Relaxed point defects in ErGeSe3 (R-3)

Each is one defect in a periodic cell, named by the atoms that it adds and removes. Nearby atoms may have rearranged, and its site needn't be the most stable one. Unless it was free, the lattice is the bulk crystal's, which may come from another functional.

One Se vacancy (Er14Ge14Se41), relaxed in HSE06+D3(BJ):
69
Lattice="3.3495 9.6691 -6.5292 -6.6989 7.7352 6.5292 10.0484 1.9338 6.5292" pbc="T T T"
Ge 3.331 9.702 -5.365
Se 1.06 5.744 -1.765
Se 4.437 7.809 -1.772
Se 1.176 9.662 -1.764
Se 7.851 9.673 -1.776
Se 1.096 13.609 -1.76
Se 4.387 11.589 -1.747
Ge 3.342 5.807 -1.179
Ge -0.001 11.618 -1.157
Ge 6.666 11.625 -1.154
Er 0.001 7.75 -0.051
Er 6.671 7.786 -0.036
Er 3.332 13.596 -0.003
Er -0.04 3.909 0.13
Er 3.327 9.691 0.092
Er 10.034 9.682 0.073
Er 0.011 15.477 0.101
Ge 3.367 5.766 1.166
Ge -0.009 11.608 1.193
Ge 6.685 11.622 1.198
Se 2.326 3.716 1.719
Se 5.658 5.755 1.737
Se -1.214 1.959 1.793
Se -1.072 5.886 1.823
Se 2.189 7.712 1.79
Se 8.851 7.768 1.788
Se -1.095 9.605 1.799
Se 5.579 9.622 1.809
Se 12.305 9.627 1.775
Se 2.265 11.654 1.809
Se 8.969 11.661 1.788
Se -1.216 13.543 1.799
Se 5.516 13.563 1.832
Se 2.234 15.513 1.751
Se -1.081 17.5 1.759
Se 7.72 1.895 4.73
Se -2.172 11.564 4.749
Se 1.09 13.596 4.69
Se 4.448 15.563 4.744
Se 7.865 17.4 4.746
Se 4.419 3.944 4.753
Se 7.889 5.803 4.777
Se 1.142 5.86 4.849
Se -2.254 7.678 4.806
Se 4.434 7.677 4.75
Se 1.1 9.705 4.771
Se 7.796 9.745 4.769
Se 4.536 11.604 4.756
Se 7.77 13.491 4.765
Ge 3.375 13.56 5.344
Ge 6.695 7.751 5.379
Ge -0.008 7.768 5.704
Er -3.53 9.63 6.253
Er 0.104 11.713 6.391
Er 6.668 3.887 6.461
Er 3.343 9.648 6.463
Er 6.698 15.482 6.455
Er 3.322 5.826 6.64
Er 6.694 11.613 6.621
Ge 6.693 7.751 7.731
Ge 3.313 13.548 7.696
Ge -0.221 8.16 8.091
Se 2.225 7.817 8.238
Se 5.606 5.748 8.333
Se 5.526 9.707 8.33
Se 2.199 11.54 8.278
Se 5.59 13.602 8.311
Se 4.311 11.701 11.228
Ge 3.298 9.649 11.867
